Relaxed crystal structures

CuMn2O6 (P-31m), relaxed in r2SCAN+U:
{"group": "P-31m", "cell": {"a": 4.856, "c": 4.164}, "sites": [["Cu", "1a", 0, 0, 0], ["Mn", "2d", "1/3", "2/3", 0.5], ["O", "6k", 0.3539, 0, 0.2552]]}
